Relaxed structures from a DFT study of these cases:
- tricarbonyl(trimethylenemethane)ruthenium adsorbed on a full inhibitor layer of butanal (bound by butanal → C4H7O* + ½ H2; 3.8 per nm²) on bare Ru(0001)
- the reaction Ru(tmm)(CO)3 → C7H5O3Ru* + H* (by C-H scission; Ru(tmm)(CO)3 = tricarbonyl(trimethylenemethane)ruthenium) at a full inhibitor layer of butanal (bound by butanal → C4H7O* + ½ H2; 3.8 per nm²) on bare Ru(0001)
- the reaction Ru(tmm)(CO)3 → Ru(tmm)(CO)2* + CO* (Ru(tmm)(CO)3 = tricarbonyl(trimethylenemethane)ruthenium) at a full inhibitor layer of butanal (bound by butanal → C4H7O* + ½ H2; 3.8 per nm²) on bare Ru(0001)
- the reaction [C4H7O]* + Ru(tmm)(CO)3 → [C4H7O]Ru(tmm)(CO)2* + CO (Ru(tmm)(CO)3 = tricarbonyl(trimethylenemethane)ruthenium) at a full inhibitor layer of butanal (bound by butanal → C4H7O* + ½ H2; 3.8 per nm²) on bare Ru(0001)
- tricarbonyl(trimethylenemethane)ruthenium adsorbed on a full inhibitor layer of butanal (bound by butanal → C4H7O* + ½ H2; 3.8 per nm²), less one molecule per cell, on bare Ru(0001)
- the reaction [C4H7O]* + Ru(tmm)(CO)3 → [C4H7O]Ru(tmm)(CO)2* + CO (Ru(tmm)(CO)3 = tricarbonyl(trimethylenemethane)ruthenium) at a full inhibitor layer of butanal (bound by butanal → C4H7O* + ½ H2; 3.8 per nm²), less one molecule per cell, on bare Ru(0001)
- the reaction Ru(tmm)(CO)3 → C7H5O3Ru* + H* (by C-H scission; Ru(tmm)(CO)3 = tricarbonyl(trimethylenemethane)ruthenium) at a full inhibitor layer of butanal (bound by butanal → C4H7O* + ½ H2; 3.8 per nm²), less one molecule per cell, on bare Ru(0001)
- the reaction Ru(tmm)(CO)3 → Ru(tmm)(CO)2* + CO* (Ru(tmm)(CO)3 = tricarbonyl(trimethylenemethane)ruthenium) at a full inhibitor layer of butanal (bound by butanal → C4H7O* + ½ H2; 3.8 per nm²), less one molecule per cell, on bare Ru(0001)

They can include metastable forms and reference structures, such as a clean host or a free molecule. Learned potentials proposed many of the starting structures, and made any amorphous part.

A slab (C20H35O5Ru100), relaxed in r2SCAN+rVV10 with the first 50 atoms held:
160
Lattice="13.485 0 0 -6.7425 11.6784 0 0 0 25" pbc="T T F"
Ru 0 1.557 6
Ru 2.697 1.557 6
Ru 5.394 1.557 6
Ru 8.091 1.557 6
Ru 10.788 1.557 6
Ru -1.349 3.893 6
Ru 1.348 3.893 6
Ru 4.045 3.893 6
Ru 6.742 3.893 6
Ru 9.439 3.893 6
Ru -2.697 6.229 6
Ru 0 6.229 6
Ru 2.697 6.229 6
Ru 5.394 6.229 6
Ru 8.091 6.229 6
Ru -4.046 8.564 6
Ru -1.349 8.564 6
Ru 1.348 8.564 6
Ru 4.045 8.564 6
Ru 6.742 8.564 6
Ru -5.394 10.9 6
Ru -2.697 10.9 6
Ru 0 10.9 6
Ru 2.697 10.9 6
Ru 5.394 10.9 6
Ru 1.348 0.779 8.126
Ru 4.045 0.779 8.126
Ru 6.742 0.779 8.126
Ru 9.439 0.779 8.126
Ru 12.136 0.779 8.126
Ru 0 3.114 8.126
Ru 2.697 3.114 8.126
Ru 5.394 3.114 8.126
Ru 8.091 3.114 8.126
Ru 10.788 3.114 8.126
Ru -1.349 5.45 8.126
Ru 1.348 5.45 8.126
Ru 4.045 5.45 8.126
Ru 6.742 5.45 8.126
Ru 9.439 5.45 8.126
Ru -2.697 7.786 8.126
Ru 0 7.786 8.126
Ru 2.697 7.786 8.126
Ru 5.394 7.786 8.126
Ru 8.091 7.786 8.126
Ru -4.046 10.121 8.126
Ru -1.349 10.121 8.126
Ru 1.348 10.121 8.126
Ru 4.045 10.121 8.126
Ru 6.742 10.121 8.126
Ru 0.003 1.541 10.243
Ru 2.681 1.567 10.232
Ru 5.396 1.559 10.23
Ru 8.108 1.557 10.238
Ru -1.356 3.885 10.246
Ru 1.349 3.88 10.248
Ru 0.002 6.232 10.225
Ru 8.094 6.229 10.242
Ru -1.353 8.571 10.239
Ru 4.04 8.556 10.228
Ru -2.694 10.891 10.245
Ru 10.787 1.559 10.257
Ru 4.033 3.9 10.261
Ru 6.755 3.895 10.262
Ru 9.425 3.89 10.273
Ru -2.715 6.235 10.256
Ru 2.702 6.231 10.261
Ru 5.394 6.223 10.252
Ru 6.747 8.55 10.252
Ru -4.047 8.556 10.254
Ru 1.36 8.561 10.271
Ru -5.4 10.908 10.257
Ru -0.006 10.906 10.261
Ru 2.704 10.901 10.266
Ru 5.376 10.903 10.258
Ru 12.123 0.736 12.296
Ru 4.064 0.781 12.291
Ru 6.72 0.829 12.278
Ru 2.718 3.116 12.328
Ru 8.046 3.087 12.346
Ru 10.798 3.13 12.314
Ru 5.382 3.173 12.264
Ru 1.282 5.447 12.299
Ru 4.061 5.429 12.288
Ru 9.396 5.442 12.3
Ru -1.304 5.462 12.25
Ru 6.748 5.46 12.297
Ru -0.001 7.797 12.274
Ru 5.417 7.814 12.306
Ru 8.086 7.757 12.287
Ru -4.076 10.096 12.275
Ru -1.346 10.118 12.329
Ru 1.362 10.139 12.299
Ru 4.072 10.053 12.34
Ru 6.759 10.125 12.265
Ru 1.353 0.729 12.373
Ru -0.089 3.059 12.378
Ru 2.67 7.732 12.411
Ru -2.72 7.759 12.376
Ru 9.484 0.741 12.458
O 7.343 1.904 14.028
O -0.082 5.341 14.024
H 3.899 0.91 14.138
C 2.822 1.418 14.122
O 4.776 8.849 14.098
H -2.126 3.759 14.223
C -1.164 3.185 14.34
C 3.942 7.816 14.346
C -1.575 8.453 14.308
O -1.434 9.766 14.349
H -3.825 10.379 14.34
H 1.102 11.045 14.34
C 8.549 1.366 14.356
O 2.817 2.706 14.351
C -0.018 4.03 14.353
H -0.632 7.849 14.403
C 2.039 11.641 14.438
C 1.774 0.521 14.513
C -2.799 7.772 14.582
C 2.556 7.899 14.625
H 4.454 6.908 14.69
H 2.148 8.89 14.8
H 0.853 3.739 14.942
H -3.612 8.436 14.864
H 11.784 1.203 15.013
H 9.172 2.024 14.961
H 9.82 5.842 14.953
H -5.469 10.171 15.003
C -4.595 10.831 15.012
H 0.984 0.996 15.08
H -1.916 5.906 15.148
H 2.392 5.845 15.203
C -2.836 6.462 15.329
H 3.507 10.29 15.312
C 12.213 2.128 15.411
H 0.931 6.762 15.458
C 2.016 6.821 15.535
C 2.924 11.171 15.572
H 10.394 0.273 15.793
H -0.275 1.882 15.776
H 10.407 2.989 16.29
C -3.953 10.866 16.4
H -3.034 11.454 16.382
C 11.402 2.655 16.596
H 1.301 10.172 16.624
H -3.703 9.862 16.746
C -3.024 6.691 16.83
C 2.077 10.917 16.819
H -1.576 3.513 17.043
C 2.419 7.066 16.99
H -3.959 7.219 17.032
H 8.316 0.155 17.137
H 3.506 7.094 17.099
H -4.64 11.318 17.12
H -2.205 7.291 17.234
H 11.281 1.892 17.367
H -3.052 5.743 17.371
H 2.025 8.017 17.353
H 2.035 6.274 17.636
H 2.693 10.556 17.646

A slab (C27H41O8Ru101), relaxed in r2SCAN+rVV10 with the first 50 atoms held:
177
Lattice="13.485 0 0 -6.7425 11.6784 0 0 0 27.5" pbc="T T F"
Ru 0 1.557 6
Ru 2.697 1.557 6
Ru 5.394 1.557 6
Ru 8.091 1.557 6
Ru 10.788 1.557 6
Ru -1.349 3.893 6
Ru 1.348 3.893 6
Ru 4.045 3.893 6
Ru 6.742 3.893 6
Ru 9.439 3.893 6
Ru -2.697 6.229 6
Ru 0 6.229 6
Ru 2.697 6.229 6
Ru 5.394 6.229 6
Ru 8.091 6.229 6
Ru -4.046 8.564 6
Ru -1.349 8.564 6
Ru 1.348 8.564 6
Ru 4.045 8.564 6
Ru 6.742 8.564 6
Ru -5.394 10.9 6
Ru -2.697 10.9 6
Ru 0 10.9 6
Ru 2.697 10.9 6
Ru 5.394 10.9 6
Ru 1.348 0.779 8.126
Ru 4.045 0.779 8.126
Ru 6.742 0.779 8.126
Ru 9.439 0.779 8.126
Ru 12.136 0.779 8.126
Ru 0 3.114 8.126
Ru 2.697 3.114 8.126
Ru 5.394 3.114 8.126
Ru 8.091 3.114 8.126
Ru 10.788 3.114 8.126
Ru -1.349 5.45 8.126
Ru 1.348 5.45 8.126
Ru 4.045 5.45 8.126
Ru 6.742 5.45 8.126
Ru 9.439 5.45 8.126
Ru -2.697 7.786 8.126
Ru 0 7.786 8.126
Ru 2.697 7.786 8.126
Ru 5.394 7.786 8.126
Ru 8.091 7.786 8.126
Ru -4.046 10.121 8.126
Ru -1.349 10.121 8.126
Ru 1.348 10.121 8.126
Ru 4.045 10.121 8.126
Ru 6.742 10.121 8.126
Ru 2.694 1.579 10.217
Ru 8.098 1.559 10.247
Ru 10.796 1.558 10.243
Ru 6.727 3.882 10.24
Ru 0.005 6.224 10.216
Ru 6.736 8.548 10.245
Ru -1.355 8.555 10.228
Ru 1.362 8.559 10.237
Ru 4.034 8.557 10.233
Ru -5.395 10.907 10.234
Ru -2.693 10.901 10.247
Ru -0.007 10.902 10.249
Ru 5.376 10.915 10.246
Ru -0.012 1.565 10.258
Ru 5.395 1.567 10.269
Ru -1.353 3.885 10.275
Ru 1.349 3.881 10.26
Ru 4.045 3.877 10.28
Ru 9.437 3.899 10.25
Ru -2.718 6.233 10.268
Ru 2.709 6.225 10.273
Ru 5.401 6.216 10.267
Ru 8.085 6.217 10.254
Ru -4.041 8.561 10.253
Ru 2.698 10.908 10.253
Ru 0.004 7.803 12.249
Ru 6.749 10.13 12.236
Ru 1.314 0.713 12.327
Ru 6.806 0.715 12.32
Ru 3.995 0.754 12.35
Ru 12.126 0.769 12.293
Ru 2.662 3.076 12.349
Ru 8.073 3.094 12.283
Ru 10.775 3.117 12.294
Ru 4.027 5.421 12.303
Ru 9.471 5.424 12.304
Ru -1.329 5.463 12.279
Ru 1.303 5.468 12.286
Ru 5.36 7.841 12.284
Ru 8.097 7.802 12.297
Ru -4.058 10.116 12.253
Ru -1.337 10.11 12.293
Ru 1.349 10.123 12.264
Ru 4.069 10.094 12.304
Ru 9.441 0.783 12.426
Ru -0.074 3.102 12.439
Ru 5.378 3.182 12.437
Ru 6.767 5.484 12.436
Ru -2.7 7.781 12.361
Ru 2.672 7.767 12.44
C 5.43 1.486 13.646
O 0.048 5.609 13.987
C 7.441 6.28 14.107
O 4.728 8.978 14.055
C 2.409 1.17 14.199
H 3.381 0.595 14.297
O 2.477 2.483 14.346
O 7.941 2.677 14.283
H -0.513 8.093 14.331
C 3.749 8.073 14.335
C -1.478 8.662 14.27
O -1.387 9.965 14.326
C 9.121 2.039 14.396
C 0.298 4.362 14.42
H -4.391 10.168 14.413
C 1.267 0.346 14.457
O 7.845 7.387 14.457
C 9.172 0.638 14.619
H -1.723 3.828 14.591
H 4.118 5.16 14.608
C -2.658 7.92 14.561
C 2.381 8.36 14.583
H 2.096 9.417 14.627
H 9.981 2.657 14.688
C -0.708 3.431 14.696
H 7.353 9.981 14.689
O 5.545 1.295 14.83
H 4.125 7.163 14.799
H 8.199 0.197 14.853
H 0.396 0.831 14.87
H 1.281 4.21 14.86
H -3.496 8.548 14.851
C -5.267 10.616 14.935
H 11.268 0.489 14.992
H 4.23 3.371 14.957
C 4.702 4.338 15.037
Ru 7.107 4.538 15.103
H -3.357 6.013 15.211
H -1.613 6.166 15.193
H 3.666 10.689 15.282
C 10.333 0.09 15.411
C -2.534 6.696 15.427
H 0.665 7.422 15.544
H 2.125 6.478 15.561
C 1.745 7.501 15.654
H 12.432 1.681 15.94
C -0.483 2.611 15.945
H 5.609 6.779 15.872
H 0.574 2.353 16.022
C 8.587 4.587 16.208
C 5.39 4.637 16.256
C 6.02 5.916 16.378
C -4.992 10.531 16.436
H 5.879 2.555 16.639
H -4.071 11.061 16.686
H -4.896 9.492 16.755
C 10.219 0.428 16.898
C 6.128 3.583 16.867
C -2.534 7.1 16.903
C 2.071 8.063 17.038
H -5.814 10.987 16.995
H 10.192 1.508 17.06
H -1.921 3.738 17.135
O 9.346 4.503 17.074
H -1.756 7.845 17.093
H 1.675 9.076 17.146
C -0.876 3.433 17.175
H -0.267 4.338 17.24
H -3.492 7.539 17.19
H 3.152 8.109 17.198
H 9.302 0.007 17.317
H 6.562 6.14 17.289
H 11.063 0.02 17.46
H -2.351 6.241 17.549
H 6.643 3.782 17.799
H 1.635 7.445 17.825
H -0.726 2.853 18.089

A slab (C26H41O7Ru101), relaxed in r2SCAN+rVV10 with the first 50 atoms held:
175
Lattice="13.485 0 0 -6.7425 11.6784 0 0 0 27.5" pbc="T T F"
Ru 0 1.557 6
Ru 2.697 1.557 6
Ru 5.394 1.557 6
Ru 8.091 1.557 6
Ru 10.788 1.557 6
Ru -1.349 3.893 6
Ru 1.348 3.893 6
Ru 4.045 3.893 6
Ru 6.742 3.893 6
Ru 9.439 3.893 6
Ru -2.697 6.229 6
Ru 0 6.229 6
Ru 2.697 6.229 6
Ru 5.394 6.229 6
Ru 8.091 6.229 6
Ru -4.046 8.564 6
Ru -1.349 8.564 6
Ru 1.348 8.564 6
Ru 4.045 8.564 6
Ru 6.742 8.564 6
Ru -5.394 10.9 6
Ru -2.697 10.9 6
Ru 0 10.9 6
Ru 2.697 10.9 6
Ru 5.394 10.9 6
Ru 1.348 0.779 8.126
Ru 4.045 0.779 8.126
Ru 6.742 0.779 8.126
Ru 9.439 0.779 8.126
Ru 12.136 0.779 8.126
Ru 0 3.114 8.126
Ru 2.697 3.114 8.126
Ru 5.394 3.114 8.126
Ru 8.091 3.114 8.126
Ru 10.788 3.114 8.126
Ru -1.349 5.45 8.126
Ru 1.348 5.45 8.126
Ru 4.045 5.45 8.126
Ru 6.742 5.45 8.126
Ru 9.439 5.45 8.126
Ru -2.697 7.786 8.126
Ru 0 7.786 8.126
Ru 2.697 7.786 8.126
Ru 5.394 7.786 8.126
Ru 8.091 7.786 8.126
Ru -4.046 10.121 8.126
Ru -1.349 10.121 8.126
Ru 1.348 10.121 8.126
Ru 4.045 10.121 8.126
Ru 6.742 10.121 8.126
Ru 8.078 1.547 10.227
Ru 2.687 1.568 10.222
Ru 10.798 1.555 10.232
Ru 0.001 6.227 10.23
Ru -1.355 8.56 10.238
Ru 4.043 8.559 10.231
Ru 6.739 8.556 10.248
Ru -5.406 10.904 10.24
Ru -2.699 10.898 10.241
Ru -0.014 10.905 10.243
Ru 2.705 10.879 10.227
Ru 5.374 10.907 10.249
Ru -0.004 1.554 10.254
Ru 5.399 1.573 10.26
Ru -1.359 3.886 10.273
Ru 1.348 3.876 10.252
Ru 4.052 3.882 10.268
Ru 6.75 3.902 10.264
Ru 9.438 3.888 10.25
Ru -2.718 6.232 10.286
Ru 2.698 6.233 10.261
Ru 5.393 6.214 10.259
Ru 8.088 6.22 10.255
Ru -4.038 8.553 10.259
Ru 1.357 8.555 10.257
Ru 1.335 0.703 12.349
Ru 9.403 0.729 12.339
Ru 4.041 0.776 12.274
Ru 6.75 0.782 12.287
Ru 12.134 0.754 12.283
Ru 2.688 3.083 12.326
Ru 8.14 3.105 12.303
Ru 10.747 3.108 12.312
Ru 4.037 5.416 12.289
Ru -1.303 5.464 12.28
Ru 1.29 5.451 12.281
Ru 0.008 7.797 12.275
Ru 5.389 7.757 12.298
Ru 8.075 7.825 12.307
Ru -4.064 10.109 12.262
Ru -1.352 10.144 12.295
Ru 1.345 10.117 12.26
Ru 4.077 10.104 12.318
Ru 6.73 10.134 12.254
Ru -0.093 3.076 12.404
Ru 5.409 3.147 12.404
Ru 6.72 5.451 12.372
Ru 9.421 5.46 12.416
Ru -2.666 7.771 12.384
Ru 2.702 7.755 12.383
C 8.128 6.228 13.892
O 0.08 5.406 14.024
C 2.61 1.252 14.126
O 9.348 2.764 14.115
C 8.223 0.568 14.215
H 3.681 0.784 14.16
H 7.242 1.121 14.235
H 5.036 7.828 14.242
C 4.05 8.425 14.187
O 2.536 2.546 14.325
H -0.372 8.254 14.336
C -1.398 8.739 14.269
O 4.179 9.729 14.335
O -1.427 10.043 14.333
H -3.947 10.209 14.319
C 9.374 1.408 14.355
H -1.953 3.858 14.423
C 0.139 4.112 14.408
O 8.011 7.377 14.394
H 0.987 10.137 14.397
C 1.587 0.322 14.487
C -1.007 3.31 14.525
C 5.239 3.118 14.598
C 2.873 7.691 14.561
C -2.481 7.875 14.598
H 4.25 3.545 14.729
H 3.735 5.723 14.656
H 5.187 2.056 14.845
Ru 8.101 4.417 14.777
H 1.054 3.81 14.91
H -3.396 8.384 14.883
H -5.611 9.935 14.89
H 0.744 0.746 15.013
H 10.173 1.086 15.018
H 5.706 5.832 14.994
H 2.11 8.318 15.019
C -4.768 10.629 14.956
C 1.462 10.951 14.992
H 2.05 5.81 15.119
H 12.127 1.265 15.189
C 2.999 6.337 15.207
H 2.489 10.631 15.167
H -1.15 6.344 15.256
H -2.834 5.921 15.405
C 6.155 3.78 15.528
C -2.126 6.74 15.522
C -1.031 2.235 15.586
C 6.296 5.202 15.645
H -0.014 2.09 15.958
H -0.333 11.391 16.142
H 7.2 2.004 16.157
C 7.096 3.07 16.303
C 8.893 4.979 16.344
C 0.688 11.043 16.304
H 10.537 2.817 16.438
C -4.204 10.651 16.377
H -3.292 11.25 16.419
H 6.495 5.632 16.622
C 3.404 6.433 16.677
H -3.971 9.646 16.729
C 11.568 2.656 16.758
H 4.336 6.989 16.798
H 0.632 10.063 16.783
H 7.937 0.044 16.994
C -2.08 7.238 16.967
H 3.538 5.44 17.113
H -1.351 8.048 17.064
H -4.937 11.092 17.058
H -1.561 3.595 17.189
H 2.63 6.953 17.247
H 7.371 3.431 17.287
H -3.048 7.619 17.297
O 9.201 5.319 17.403
H 11.57 1.897 17.543
H -1.793 6.436 17.65
